Relaxed point defects in Ag2CdSiTeSe3 (Cm)

Each is one defect in a periodic cell, named by the atoms that it adds and removes. Nearby atoms may have rearranged, and its site needn't be the most stable one. Unless it was free, the lattice is the bulk crystal's, which may come from another functional.

Cu in place of one Cd atom (Ag24Cd11CuSe36Si12Te12, atomic moments summing to 0.8 μB), relaxed in r2SCAN+rVV10:
96
Lattice="12.7705 0 6.1425 -0.1826 -8.2721 -12.1463 -0.1826 8.2721 -12.1463" pbc="T T T"
Cu 1.769 0.01 -21.402
Se 3.899 -0.016 -20.173
Te 7.773 0.005 -19.742
Ag -0.197 -2.14 -18.271
Ag 4.031 1.766 -18.26
Ag -0.21 2.132 -18.262
Ag 4.041 -1.783 -18.25
Se 6.087 -2.3 -16.666
Se 1.883 -1.816 -16.692
Se 1.88 1.82 -16.691
Se 6.077 2.303 -16.67
Cd 1.817 -4.126 -15.304
Si 1.778 0.002 -15.289
Cd 6.084 0.004 -15.251
Si 10.276 -0.001 -15.261
Cd 1.817 4.127 -15.297
Se 4.125 -4.158 -13.925
Se -0.073 -0.009 -13.946
Se 8.435 -0.007 -13.908
Se 4.129 4.154 -13.925
Te 12.372 0.001 -13.848
Te 7.93 -4.122 -13.679
Te 3.731 0.005 -13.683
Te 7.932 4.131 -13.681
Ag -0.077 1.897 -12.152
Ag -0.004 -6.379 -12.109
Ag 4.045 -6.027 -12.076
Ag 4.132 -2.249 -12.126
Ag -0.077 -1.901 -12.137
Ag 8.377 -1.894 -12.09
Ag 8.369 1.892 -12.105
Ag 4.127 2.254 -12.118
Ag 4.038 6.029 -12.077
Ag -0.016 6.387 -12.117
Se 6.182 -6.439 -10.61
Se 1.979 -2.37 -10.602
Se 10.454 -2.301 -10.556
Se 6.206 -1.834 -10.582
Se 6.204 1.834 -10.585
Se 10.441 2.301 -10.559
Se 1.973 2.367 -10.603
Se 6.184 6.444 -10.616
Se 1.963 6.12 -10.454
Se 1.972 -6.113 -10.447
Cd 1.902 -0.001 -9.255
Si 1.853 -4.187 -9.185
Cd 6.128 -4.147 -9.182
Si 10.323 -4.144 -9.171
Si 6.082 0.001 -9.203
Cd 6.127 4.149 -9.191
Si 10.321 4.142 -9.175
Si 1.849 4.193 -9.201
Cd 10.366 0.002 -9.148
Se -0.002 -4.152 -7.852
Se 4.221 -0.005 -7.877
Se -0.003 4.143 -7.858
Se 8.468 -4.153 -7.84
Se 8.463 4.142 -7.846
Te 3.806 -4.163 -7.581
Te 12.274 -4.15 -7.558
Te 8.024 0.002 -7.589
Te 3.806 4.167 -7.594
Te 12.268 4.155 -7.558
Ag -0.002 -2.238 -6.087
Ag 4.213 -1.896 -6.061
Ag 4.222 1.897 -6.074
Ag -0.011 2.24 -6.079
Ag 8.445 -6.046 -6.01
Ag 8.458 -2.255 -6.032
Ag 8.456 2.253 -6.027
Ag 8.454 6.041 -6.027
Se 10.537 -6.446 -4.519
Se 6.288 -2.308 -4.522
Se 2.058 -1.825 -4.536
Se 10.523 -1.829 -4.488
Se 2.062 1.832 -4.545
Se 10.525 1.836 -4.491
Se 6.288 2.309 -4.519
Se 10.532 6.447 -4.516
Si 6.154 -4.136 -3.129
Cd 10.462 -4.148 -3.097
Si 1.931 0.004 -3.149
Cd 6.217 -0.003 -3.116
Si 10.395 0.004 -3.108
Si 6.155 4.138 -3.129
Cd 10.457 4.152 -3.099
Se 0.085 0.006 -1.806
Se 8.548 -0.002 -1.765
Te 3.876 0.002 -1.538
Te 12.354 0.004 -1.514
Ag 8.536 -1.902 0.044
Ag 8.532 1.906 0.035
Se 10.607 -2.301 1.584
Se 10.601 2.298 1.588
Si 6.198 0 2.921
Cd 10.505 -0.006 3.006

Ti in place of one Si atom (Ag12Cd6Se18Si5Te6Ti), loosely relaxed in r2SCAN+rVV10:
48
Lattice="8.3615 -4.1361 -6.0269 4.3177 -8.2721 6.0963 -4.3177 -8.2721 -6.0963" pbc="T T T"
Cd 6.09 -12.42 -9.174
Se 4.243 -8.271 -7.853
Te 3.781 -12.429 -7.617
Ag 4.241 -14.665 -6.065
Ag 0.002 -10.598 -6.13
Ag 4.199 -10.181 -6.064
Ag 4.215 -6.352 -6.067
Se -2.126 -10.589 -4.557
Se 2.043 -10.244 -4.568
Se 2.048 -6.301 -4.584
Se 6.297 -18.851 -4.495
Se 2.109 -14.739 -4.504
Se 6.26 -14.246 -4.47
Se 6.26 -10.579 -4.51
Se -2.166 -5.97 -4.546
Se 6.29 -5.97 -4.536
Ti 1.936 -8.268 -3.198
Cd 6.215 -16.557 -3.065
Si 10.404 -16.548 -3.099
Cd 2.015 -12.471 -3.107
Si 6.175 -12.396 -3.119
Cd 6.277 -8.267 -3.11
Si 6.171 -4.154 -3.145
Cd 1.987 -4.077 -3.131
Se 4.336 -12.34 -1.775
Se 0.014 -8.295 -1.78
Se 8.589 -8.285 -1.778
Se 4.324 -4.205 -1.82
Te -0.32 -12.414 -1.556
Te -0.331 -4.138 -1.552
Te 3.889 -16.547 -1.483
Te 8.145 -12.383 -1.543
Te 3.979 -8.251 -1.529
Ag 0.093 -14.659 0.005
Ag 4.291 -14.243 -0.004
Ag 0.043 -10.176 0.038
Ag 8.565 -10.164 0.049
Ag 0.049 -6.394 0.012
Ag 0.117 -1.898 0.019
Ag 4.341 -10.473 0.067
Ag 4.368 -6.023 0.074
Se 2.151 -10.591 1.533
Se 2.157 -5.965 1.51
Se 6.416 -10.078 1.577
Cd 2.108 -8.269 2.915
Si 2.067 -4.147 2.91
Si 6.283 -8.277 2.983
Se 4.421 -8.283 4.29

Ti in place of one Si atom (Ag12Cd6Se18Si5Te6Ti, charge -2), loosely relaxed in r2SCAN+rVV10:
48
Lattice="8.3615 -4.1361 -6.0269 4.3177 -8.2721 6.0963 -4.3177 -8.2721 -6.0963" pbc="T T T"
Cd 6.165 -12.42 -9.089
Se 4.246 -8.27 -7.846
Te 3.784 -12.432 -7.615
Ag 4.237 -14.674 -6.061
Ag -0.011 -10.578 -6.09
Ag 4.232 -10.189 -6.058
Ag 4.244 -6.341 -6.066
Se 2.063 -10.235 -4.595
Se 2.066 -6.324 -4.618
Se 6.292 -18.855 -4.488
Se 2.125 -14.731 -4.48
Se 6.266 -14.243 -4.468
Se -2.138 -10.571 -4.53
Se 6.281 -10.573 -4.486
Se -2.182 -5.981 -4.516
Se 6.3 -5.963 -4.511
Ti 1.977 -8.272 -3.183
Cd 1.994 -4.136 -3.167
Cd 6.227 -16.555 -3.084
Si 10.411 -16.55 -3.093
Cd 2.03 -12.419 -3.136
Si 6.187 -12.395 -3.112
Si 6.171 -4.151 -3.125
Cd 6.254 -8.26 -3.048
Se 4.354 -12.368 -1.768
Se 8.608 -8.287 -1.779
Se 4.325 -4.173 -1.807
Se 0.065 -8.295 -1.733
Te 8.17 -12.382 -1.551
Te 3.912 -16.54 -1.479
Te -0.306 -12.438 -1.549
Te 3.983 -8.261 -1.47
Te -0.33 -4.123 -1.546
Ag 0.093 -14.685 0.017
Ag 4.274 -14.244 0.038
Ag 0.047 -10.199 0.04
Ag 0.057 -6.374 0.02
Ag 0.117 -1.884 0.027
Ag 4.366 -10.507 0.075
Ag 8.551 -10.157 0.053
Ag 4.401 -6.01 0.068
Se 2.16 -10.599 1.534
Se 2.179 -5.952 1.502
Se 6.426 -10.084 1.607
Cd 2.117 -8.262 2.87
Si 2.09 -4.141 2.913
Si 6.301 -8.274 2.991
Se 4.424 -8.286 4.278

Ti in place of one Si atom (Ag12Cd6Se18Si5Te6Ti, charge -1, atomic moments summing to 0.8 μB), loosely relaxed in r2SCAN+rVV10:
48
Lattice="8.3615 -4.1361 -6.0269 4.3177 -8.2721 6.0963 -4.3177 -8.2721 -6.0963" pbc="T T T"
Cd 6.136 -12.421 -9.111
Se 4.244 -8.273 -7.847
Te 3.777 -12.434 -7.629
Ag 4.24 -14.667 -6.068
Ag -0.016 -10.608 -6.13
Ag 4.207 -10.193 -6.062
Ag 4.222 -6.343 -6.068
Se 2.04 -10.296 -4.613
Se 2.043 -6.256 -4.637
Se 6.288 -18.848 -4.488
Se 2.12 -14.731 -4.491
Se 6.255 -14.251 -4.46
Se -2.137 -10.581 -4.547
Se 6.267 -10.569 -4.5
Se -2.187 -5.975 -4.535
Se 6.294 -5.971 -4.533
Ti 1.938 -8.269 -3.253
Cd 1.976 -4.103 -3.158
Cd 6.212 -16.557 -3.051
Si 10.405 -16.551 -3.095
Cd 2.025 -12.442 -3.122
Si 6.176 -12.388 -3.12
Cd 6.242 -8.261 -3.051
Si 6.163 -4.159 -3.143
Se 4.349 -12.336 -1.77
Se 0.016 -8.301 -1.755
Se 8.597 -8.285 -1.781
Se 4.316 -4.205 -1.829
Te -0.315 -12.424 -1.551
Te 8.163 -12.383 -1.561
Te 3.882 -16.547 -1.473
Te 3.972 -8.249 -1.5
Te -0.337 -4.136 -1.543
Ag 0.082 -14.673 0.006
Ag 4.261 -14.236 -0.004
Ag 0.035 -10.176 0.039
Ag 8.559 -10.164 0.045
Ag 0.051 -6.406 0.014
Ag 0.118 -1.894 0.018
Ag 4.35 -10.46 0.073
Ag 4.386 -6.032 0.071
Se 2.15 -10.6 1.53
Se 2.165 -5.948 1.499
Se 6.423 -10.079 1.589
Cd 2.115 -8.262 2.88
Si 2.078 -4.141 2.913
Si 6.291 -8.273 2.978
Se 4.42 -8.286 4.277

Zn in place of one Si atom (Ag12Cd6Se18Si5Te6Zn), relaxed in r2SCAN+rVV10:
48
Lattice="8.3615 -4.1361 -6.0269 4.3177 -8.2721 6.0963 -4.3177 -8.2721 -6.0963" pbc="T T T"
Cd 6.08 -12.512 -9.047
Se 4.285 -8.295 -7.842
Te 3.763 -12.294 -7.577
Ag 4.258 -14.593 -6.194
Ag -0.096 -10.432 -6.14
Ag 4.196 -6.443 -5.964
Ag 8.182 -14.481 -5.917
Ag 4.4 -10.066 -5.897
Se 2.06 -10.405 -4.791
Se 2.111 -14.83 -4.617
Se 6.369 -5.878 -4.561
Se 6.366 -18.796 -4.494
Se -2.153 -10.61 -4.525
Se 6.511 -10.545 -4.522
Se 6.099 -14.216 -4.357
Se -1.959 -5.996 -4.448
Se 2.541 -6.716 -3.941
Cd 1.862 -12.529 -3.314
Zn 1.37 -8.816 -3.245
Cd 6.328 -8.195 -3.181
Cd 10.368 -12.385 -3.063
Si 6.171 -12.304 -3.11
Cd 2.046 -4.21 -3.051
Si 6.195 -4.094 -3.127
Cd 6.24 -16.554 -3.014
Se 4.228 -11.851 -1.959
Te 3.773 -8.069 -1.991
Se 8.594 -8.309 -1.776
Se 4.373 -4.104 -1.76
Se -0.148 -8.373 -1.56
Te 3.865 -16.429 -1.493
Te -0.312 -12.532 -1.543
Te -0.312 -4.038 -1.544
Te 8.057 -12.464 -1.428
Ag 3.625 -13.861 -0.567
Ag 0.286 -6.301 -0.125
Ag 4.41 -6.195 -0.119
Ag 8.655 -10.193 0.019
Ag 0.191 -1.762 -0.027
Ag 0.297 -14.724 0.129
Ag 4.349 -10.703 0.352
Se 2.044 -10.552 1.523
Se 2.26 -5.997 1.516
Se 6.498 -10.173 1.603
Si 2.076 -12.373 2.93
Si 6.269 -8.307 2.935
Si 2.085 -4.185 2.917
Se 4.407 -8.21 4.228

Zn in place of one Si atom (Ag12Cd6Se18Si5Te6Zn, charge +2), loosely relaxed in r2SCAN+rVV10:
48
Lattice="8.3615 -4.1361 -6.0269 4.3177 -8.2721 6.0963 -4.3177 -8.2721 -6.0963" pbc="T T T"
Se 4.349 -8.332 -7.807
Te 3.856 -12.482 -7.647
Ag 7.932 -13.868 -6.183
Ag 7.988 -10.942 -6.169
Ag 0.058 -10.691 -6.148
Ag 4.262 -10.276 -6.099
Ag 4.264 -6.378 -6.124
Ag 4.181 -14.628 -5.946
Se 2.122 -10.226 -4.681
Se 2.132 -6.369 -4.7
Se -2.119 -10.628 -4.6
Se -2.189 -5.953 -4.615
Se 6.336 -5.994 -4.553
Se 6.288 -18.864 -4.48
Se 2.037 -14.704 -4.42
Se 6.25 -10.509 -4.371
Se 6.228 -14.272 -4.326
Cd -2.219 -8.288 -3.258
Zn 2.318 -8.3 -3.256
Cd 1.969 -4.223 -3.258
Cd 1.993 -12.326 -3.169
Si 6.215 -4.187 -3.166
Cd 6.313 -16.647 -2.966
Si 6.206 -12.371 -3.033
Cd 6.381 -8.155 -2.967
Se 0.158 -8.269 -2.064
Se 4.308 -4.239 -1.856
Se 4.303 -12.328 -1.728
Se 8.682 -8.231 -1.666
Te 8.204 -12.36 -1.48
Te -0.268 -12.231 -1.479
Te -0.262 -4.313 -1.529
Te 3.945 -16.566 -1.411
Te 4.115 -8.243 -1.376
Ag 0.034 -14.575 -0.079
Ag 0.132 -2.003 -0.081
Ag 4.338 -14.22 0.013
Ag 4.278 -10.535 0.119
Ag 8.505 -10.132 0.099
Ag 4.276 -5.919 0.094
Se 2.028 -10.612 1.509
Se 2.041 -5.944 1.515
Se 6.378 -10.083 1.646
Si 2.1 -12.425 2.891
Cd 2.136 -8.282 2.857
Si 2.113 -4.143 2.922
Si 6.288 -8.27 3.035
Se 4.403 -8.288 4.354

Zn in place of one Si atom (Ag24Cd12Se36Si11Te12Zn, charge -2), relaxed in r2SCAN+rVV10:
96
Lattice="12.7705 0 6.1425 -0.1826 -8.2721 -12.1463 -0.1826 8.2721 -12.1463" pbc="T T T"
Cd 1.779 -0.007 -21.219
Se 3.964 -0.005 -19.881
Te 7.881 0.005 -19.658
Ag -0.187 -2.255 -18.228
Ag 4.011 -1.907 -18.181
Ag 4.022 1.903 -18.188
Ag -0.183 2.243 -18.216
Se 6.108 -2.325 -16.69
Se 6.114 2.323 -16.687
Se 1.848 -1.833 -16.646
Se 1.856 1.829 -16.646
Cd 1.785 -4.141 -15.273
Si 1.738 -0.002 -15.272
Cd 6.027 -0.002 -15.321
Cd 1.789 4.139 -15.276
Si 10.209 0.001 -15.221
Se 4.124 -4.129 -13.961
Se 4.127 4.108 -13.962
Se -0.115 -0.009 -13.934
Se 8.331 -0.004 -13.918
Te 7.943 -4.127 -13.687
Te 3.713 -0.002 -13.695
Te 7.944 4.132 -13.683
Te 12.136 0 -13.614
Ag -0.07 -6.403 -12.138
Ag 4.129 -5.982 -12.107
Ag 4.135 -2.256 -12.125
Ag -0.091 -1.911 -12.137
Ag 8.355 -1.895 -12.093
Ag -0.086 1.902 -12.147
Ag 8.36 1.891 -12.1
Ag 4.14 2.245 -12.113
Ag 4.149 5.969 -12.123
Ag -0.069 6.4 -12.119
Se 6.201 -6.362 -10.679
Se 6.205 6.36 -10.673
Se 1.964 -5.978 -10.571
Se 1.973 -2.309 -10.6
Se 10.425 -2.31 -10.553
Se 6.196 -1.828 -10.574
Se 6.203 1.826 -10.573
Se 1.975 2.301 -10.599
Se 1.978 5.971 -10.577
Se 10.427 2.312 -10.549
Cd 6.12 -4.211 -9.28
Cd 6.138 4.206 -9.276
Si 1.867 -4.146 -9.205
Si 10.285 -4.144 -9.162
Cd 1.906 -0.005 -9.207
Si 6.08 -0.002 -9.207
Cd 10.341 0 -9.167
Si 1.876 4.14 -9.208
Si 10.293 4.146 -9.156
Se 0.009 -4.128 -7.873
Se 4.234 -0.006 -7.863
Se 0.017 4.111 -7.875
Se 8.438 -4.138 -7.841
Se 8.447 4.127 -7.831
Te 3.818 -4.114 -7.619
Te 8.019 0 -7.583
Te 3.827 4.118 -7.623
Te 12.235 -4.153 -7.549
Te 12.243 4.156 -7.544
Ag 0.007 -2.248 -6.057
Ag 8.491 -6.044 -6.021
Ag 8.451 -2.266 -6.028
Ag 4.231 -1.89 -6.037
Ag 4.226 1.89 -6.048
Ag 0 2.244 -6.042
Ag 8.451 2.253 -6.015
Ag 8.488 6.052 -6.027
Se 10.552 -6.449 -4.457
Se 6.296 -2.293 -4.49
Se 2.076 -1.824 -4.521
Se 10.517 -1.828 -4.483
Se 2.075 1.824 -4.521
Se 10.523 1.828 -4.483
Se 6.291 2.29 -4.49
Se 10.548 6.449 -4.454
Si 6.173 -4.15 -3.131
Cd 10.459 -4.151 -3.089
Si 1.971 -0.001 -3.12
Si 10.393 -0.001 -3.093
Si 6.169 4.148 -3.132
Cd 10.465 4.15 -3.086
Cd 6.225 -0.001 -3.047
Se 0.115 -0.008 -1.812
Se 8.574 -0.009 -1.734
Te 3.886 -0.001 -1.491
Te 12.349 0.002 -1.489
Ag 8.559 -1.915 0.083
Ag 8.549 1.911 0.063
Se 10.638 -2.299 1.62
Se 10.625 2.3 1.615
Zn 6.245 0.001 2.952
Cd 10.481 0.002 3.098

Zn in place of one Si atom (Ag24Cd12Se36Si11Te12Zn, charge -1, atomic moments summing to 0.7 μB), relaxed in r2SCAN+rVV10:
96
Lattice="12.7705 0 6.1425 -0.1826 -8.2721 -12.1463 -0.1826 8.2721 -12.1463" pbc="T T T"
Cd 1.738 -0.028 -21.244
Se 3.949 -0.001 -19.912
Te 7.898 -0.017 -19.698
Ag -0.199 -2.255 -18.225
Ag 3.981 -1.856 -18.166
Ag 4.024 1.853 -18.17
Ag -0.206 2.242 -18.214
Se 6.106 -2.332 -16.713
Se 1.838 1.808 -16.653
Se 6.125 2.334 -16.709
Se 1.832 -1.85 -16.633
Cd 6.007 0.001 -15.356
Cd 1.784 -4.166 -15.266
Si 1.732 -0.013 -15.262
Cd 1.769 4.135 -15.303
Si 10.198 0.014 -15.224
Se 4.137 -4.131 -13.96
Se 4.117 4.087 -13.991
Se -0.113 -0.012 -13.919
Se 8.313 -0.008 -13.938
Te 7.947 -4.122 -13.697
Te 3.72 -0.001 -13.703
Te 7.936 4.127 -13.681
Te 12.121 -0.003 -13.604
Ag 4.166 5.941 -12.161
Ag -0.053 -6.431 -12.143
Ag 4.153 -5.996 -12.12
Ag 4.142 -2.253 -12.135
Ag -0.069 -1.921 -12.129
Ag 8.341 -1.894 -12.1
Ag -0.072 1.911 -12.15
Ag 8.351 1.873 -12.107
Ag 4.145 2.246 -12.118
Ag -0.042 6.411 -12.112
Se 6.222 -6.357 -10.665
Se 6.189 6.356 -10.678
Se 1.982 -5.999 -10.574
Se 1.995 -2.327 -10.593
Se 6.194 -1.824 -10.567
Se 6.201 1.821 -10.57
Se 1.987 2.299 -10.598
Se 2.003 5.963 -10.585
Se 10.41 -2.301 -10.549
Se 10.407 2.314 -10.542
Cd 6.134 -4.188 -9.276
Cd 6.106 4.188 -9.288
Si 1.869 -4.167 -9.205
Si 10.297 -4.138 -9.159
Cd 1.913 -0.013 -9.212
Si 6.079 0.001 -9.191
Cd 10.34 0.004 -9.153
Si 1.869 4.135 -9.211
Si 10.295 4.156 -9.163
Se 0.013 -4.133 -7.871
Se 0.008 4.124 -7.885
Se 8.427 4.15 -7.852
Se 8.445 -4.156 -7.839
Se 4.23 -0.009 -7.85
Te 3.83 -4.174 -7.615
Te 8.018 0.007 -7.575
Te 3.822 4.164 -7.615
Te 12.242 -4.162 -7.54
Te 12.24 4.163 -7.546
Ag -0.004 -2.24 -6.07
Ag 4.238 -1.927 -6.061
Ag 4.231 1.911 -6.068
Ag 0.013 2.252 -6.064
Ag 8.519 -6.079 -6.048
Ag 8.461 -2.272 -6.04
Ag 8.438 2.28 -6.035
Ag 8.515 6.029 -6.041
Se 10.558 -6.429 -4.451
Se 6.303 -2.281 -4.5
Se 2.077 -1.829 -4.547
Se 10.523 -1.814 -4.494
Se 2.082 1.818 -4.535
Se 10.518 1.835 -4.504
Se 6.291 2.285 -4.501
Se 10.552 6.466 -4.473
Si 6.174 -4.136 -3.144
Cd 10.458 -4.122 -3.086
Si 1.973 -0.011 -3.139
Si 10.4 0.012 -3.104
Si 6.171 4.137 -3.144
Cd 10.461 4.15 -3.111
Cd 6.234 -0.002 -3.046
Se 0.115 -0.02 -1.827
Se 8.582 0.003 -1.737
Te 3.892 -0.011 -1.495
Te 12.353 0.009 -1.499
Ag 8.535 -1.91 0.067
Ag 8.554 1.924 0.058
Se 10.62 -2.295 1.601
Se 10.634 2.317 1.596
Zn 6.237 -0.008 2.938
Cd 10.515 0.017 3.041

Ni in place of one Si atom (Ag12Cd6NiSe18Si5Te6, charge -2, atomic moments summing to 1.7 μB), loosely relaxed in r2SCAN+rVV10:
48
Lattice="8.3615 -4.1361 -6.0269 4.3177 -8.2721 6.0963 -4.3177 -8.2721 -6.0963" pbc="T T T"
Se 4.274 -8.278 -7.853
Te 3.802 -12.436 -7.651
Ag 0.064 -10.638 -6.065
Ag 4.226 -10.213 -6.072
Ag 4.27 -6.334 -6.075
Ag 4.195 -14.666 -6.043
Ag 8.4 -14.287 -5.915
Ag 8.412 -10.556 -5.901
Se 2.1 -10.091 -4.616
Se 2.136 -6.456 -4.643
Se -2.15 -5.999 -4.55
Se 6.311 -18.832 -4.502
Se 2.068 -14.696 -4.474
Se -2.13 -10.561 -4.539
Se 6.343 -5.978 -4.53
Se 6.225 -14.262 -4.432
Se 6.247 -10.55 -4.441
Cd 1.992 -4.27 -3.266
Cd 2.004 -12.266 -3.221
Ni 1.749 -8.256 -3.181
Si 6.183 -4.152 -3.159
Si 6.145 -12.39 -3.097
Si 10.422 -8.249 -3.093
Cd 6.206 -16.565 -3.002
Cd -2.141 -8.279 -3.034
Cd 6.114 -8.229 -2.98
Se 4.324 -4.162 -1.86
Se 4.308 -12.393 -1.765
Se 8.554 -8.28 -1.783
Te -0.307 -12.38 -1.555
Te 8.166 -12.383 -1.569
Se 0.027 -8.28 -1.644
Te 3.774 -8.254 -1.584
Te -0.29 -4.186 -1.573
Te 3.842 -16.577 -1.471
Ag 0.111 -14.637 -0.026
Ag 4.377 -14.276 0.037
Ag 4.364 -10.396 -0.028
Ag 4.404 -6.102 -0.046
Ag 0.144 -1.938 -0.035
Ag 8.541 -10.162 0.063
Se 2.194 -10.623 1.525
Se 2.213 -5.901 1.506
Se 6.385 -10.108 1.592
Cd 2.096 -8.252 2.824
Si 2.07 -12.438 2.923
Si 6.268 -8.276 2.962
Se 4.392 -8.285 4.265

Ni in place of one Si atom (Ag12Cd6NiSe18Si5Te6, atomic moments summing to 3.1 μB), relaxed in r2SCAN+rVV10:
48
Lattice="8.3615 -4.1361 -6.0269 4.3177 -8.2721 6.0963 -4.3177 -8.2721 -6.0963" pbc="T T T"
Se 4.278 -8.281 -7.825
Te 3.812 -12.462 -7.629
Ag 0.081 -10.641 -6.08
Ag 4.162 -10.237 -6.067
Ag 4.199 -6.323 -6.068
Ag 4.211 -14.696 -6.023
Ag 8.376 -14.216 -6.001
Ag 8.362 -10.634 -6.016
Se -2.121 -10.576 -4.563
Se 2.088 -6.395 -4.567
Se -2.15 -5.98 -4.56
Se 6.315 -18.837 -4.482
Se 2.064 -14.719 -4.489
Se 6.236 -10.56 -4.483
Se 2.07 -10.162 -4.54
Se 6.298 -5.971 -4.549
Se 6.247 -14.245 -4.44
Cd 1.988 -12.374 -3.169
Ni 1.954 -8.267 -3.204
Cd 1.98 -4.16 -3.233
Si 6.2 -4.16 -3.154
Si 10.413 -16.564 -3.106
Si 6.164 -12.381 -3.102
Cd -2.184 -8.278 -3.104
Si 10.412 -8.263 -3.12
Cd 6.22 -8.238 -3.057
Cd 6.24 -16.556 -3.017
Se 4.305 -12.364 -1.756
Se 0.119 -8.292 -1.819
Se 8.576 -8.288 -1.776
Se 4.32 -4.179 -1.843
Te 3.873 -8.237 -1.566
Te -0.298 -4.195 -1.555
Te 3.878 -16.566 -1.46
Te -0.324 -12.37 -1.535
Te 8.137 -12.364 -1.53
Ag 0.104 -14.647 -0.019
Ag 4.375 -14.254 0.025
Ag 4.333 -10.436 0.003
Ag 4.351 -6.021 0.009
Ag 0.125 -1.94 -0.014
Ag 8.566 -10.146 0.087
Se 2.146 -10.597 1.533
Se 2.141 -5.947 1.505
Se 6.386 -10.073 1.574
Cd 2.084 -8.263 2.894
Si 6.273 -8.272 2.984
Se 4.402 -8.289 4.302

Ni in place of one Si atom (Ag12Cd6NiSe18Si5Te6, charge +2, atomic moments summing to 1.7 μB), loosely relaxed in r2SCAN+rVV10:
48
Lattice="8.3615 -4.1361 -6.0269 4.3177 -8.2721 6.0963 -4.3177 -8.2721 -6.0963" pbc="T T T"
Se 4.31 -8.281 -7.795
Te 3.863 -12.498 -7.652
Ag 0.085 -10.657 -6.092
Ag 4.078 -10.271 -6.102
Ag 4.155 -6.305 -6.091
Ag 4.188 -14.723 -6
Ag 8.366 -14.143 -6.005
Ag 8.323 -10.654 -5.996
Se -2.104 -10.582 -4.565
Se 2.083 -6.37 -4.568
Se -2.13 -5.975 -4.565
Se 6.281 -5.994 -4.565
Se 6.343 -18.847 -4.479
Se 2.033 -14.708 -4.485
Se 6.179 -10.564 -4.5
Se 2.053 -10.153 -4.522
Se 6.251 -14.248 -4.435
Cd -2.135 -8.272 -3.156
Ni 1.978 -8.245 -3.22
Si 6.206 -4.177 -3.172
Cd 2.01 -4.125 -3.219
Cd 1.964 -12.388 -3.14
Si 6.133 -12.381 -3.112
Cd 6.21 -8.244 -3.085
Cd 6.271 -16.565 -3.017
Se 8.56 -8.278 -1.77
Se 0.161 -8.248 -1.829
Se 4.34 -4.201 -1.827
Se 4.286 -12.36 -1.734
Te 3.879 -8.258 -1.574
Te 3.897 -16.582 -1.466
Te -0.326 -12.338 -1.492
Te 8.125 -12.332 -1.516
Te -0.257 -4.211 -1.533
Ag 0.127 -14.653 -0.036
Ag 4.367 -14.283 0.004
Ag 4.313 -10.437 0.004
Ag 4.314 -6.049 0.011
Ag 0.126 -1.919 0.007
Ag 8.6 -10.106 0.094
Se 2.134 -10.602 1.539
Se 2.116 -5.951 1.518
Se 6.382 -10.065 1.551
Si 2.092 -12.429 2.928
Cd 2.092 -8.274 2.897
Si 2.068 -4.13 2.914
Si 6.272 -8.273 2.983
Se 4.399 -8.295 4.311

Ni in place of one Si atom (Ag12Cd6NiSe18Si5Te6, charge -4), loosely relaxed in r2SCAN+rVV10:
48
Lattice="8.3615 -4.1361 -6.0269 4.3177 -8.2721 6.0963 -4.3177 -8.2721 -6.0963" pbc="T T T"
Cd 6.251 -12.427 -8.942
Se 4.236 -8.293 -7.802
Te 3.75 -12.374 -7.643
Ag 4.228 -14.611 -6.082
Ag 0.044 -10.651 -6.039
Ag 4.177 -6.34 -5.986
Ag 4.22 -10.213 -5.944
Se 2.049 -10.147 -4.58
Se 6.262 -18.824 -4.489
Se 2.088 -14.734 -4.517
Se 6.274 -14.262 -4.468
Se -2.152 -10.52 -4.518
Se 2.062 -6.471 -4.548
Se -2.185 -6.033 -4.505
Se 6.305 -5.99 -4.504
Se 6.321 -10.529 -4.432
Cd 2.025 -12.341 -3.282
Cd 1.923 -4.23 -3.327
Ni 1.946 -8.323 -3.215
Si 10.395 -16.589 -3.078
Si 6.169 -12.394 -3.118
Si 6.117 -4.152 -3.141
Cd 6.185 -16.542 -2.985
Cd 6.15 -8.236 -2.875
Se 4.242 -4.145 -1.869
Se 4.325 -12.427 -1.804
Se 0.161 -8.265 -1.776
Se 8.622 -8.269 -1.774
Te -0.242 -12.396 -1.554
Te 8.193 -12.437 -1.588
Te 3.775 -8.283 -1.564
Te -0.313 -4.137 -1.553
Te 3.847 -16.552 -1.42
Ag 4.353 -10.438 -0.051
Ag 4.399 -6.117 -0.093
Ag 0.076 -14.664 0
Ag 8.517 -10.2 0.011
Ag 0.08 -10.075 0.016
Ag 0.067 -6.448 0.004
Ag 0.11 -1.873 -0.009
Ag 4.367 -14.221 0.111
Se 2.179 -10.653 1.517
Se 2.211 -5.864 1.459
Se 6.385 -10.076 1.584
Cd 2.083 -8.239 2.708
Si 2.12 -4.1 2.923
Si 6.29 -8.268 2.97
Se 4.374 -8.269 4.221

Ni in place of one Si atom (Ag12Cd6NiSe18Si5Te6, charge -3, atomic moments summing to 1 μB), loosely relaxed in r2SCAN+rVV10:
48
Lattice="8.3615 -4.1361 -6.0269 4.3177 -8.2721 6.0963 -4.3177 -8.2721 -6.0963" pbc="T T T"
Cd 6.179 -12.442 -9.022
Se 4.269 -8.287 -7.841
Te 3.747 -12.401 -7.625
Ag 4.198 -14.647 -6.06
Ag 0.051 -10.664 -6.058
Ag 8.399 -14.26 -5.954
Ag 4.206 -10.188 -6.003
Ag 4.251 -6.339 -6.041
Se 2.044 -10.065 -4.611
Se 2.096 -6.504 -4.647
Se 6.296 -18.835 -4.498
Se 2.085 -14.703 -4.465
Se -2.153 -10.56 -4.54
Se -2.163 -6.032 -4.543
Se 6.341 -5.986 -4.515
Se 6.235 -14.274 -4.435
Se 6.277 -10.554 -4.441
Cd 2.015 -12.252 -3.264
Cd 1.961 -4.308 -3.317
Si 6.147 -4.158 -3.153
Si 10.417 -16.595 -3.114
Si 6.153 -12.396 -3.102
Ni 1.831 -8.265 -3.132
Cd 6.197 -16.569 -2.98
Cd 6.162 -8.242 -2.918
Se 4.272 -4.158 -1.881
Se 4.311 -12.39 -1.782
Se 8.606 -8.285 -1.772
Se 0.023 -8.296 -1.717
Te -0.272 -12.399 -1.564
Te 8.182 -12.405 -1.578
Te 3.816 -8.254 -1.565
Te -0.3 -4.2 -1.58
Te 3.842 -16.578 -1.446
Ag 4.437 -6.102 -0.066
Ag 0.124 -1.947 -0.053
Ag 0.102 -14.659 -0.024
Ag 4.372 -14.25 0.042
Ag 4.361 -10.393 -0.03
Ag 8.528 -10.18 0.054
Ag 0.072 -6.472 0.079
Se 2.179 -10.642 1.506
Se 2.225 -5.903 1.477
Se 6.385 -10.115 1.599
Cd 2.095 -8.26 2.768
Si 2.096 -4.122 2.919
Si 6.28 -8.282 2.967
Se 4.384 -8.294 4.245
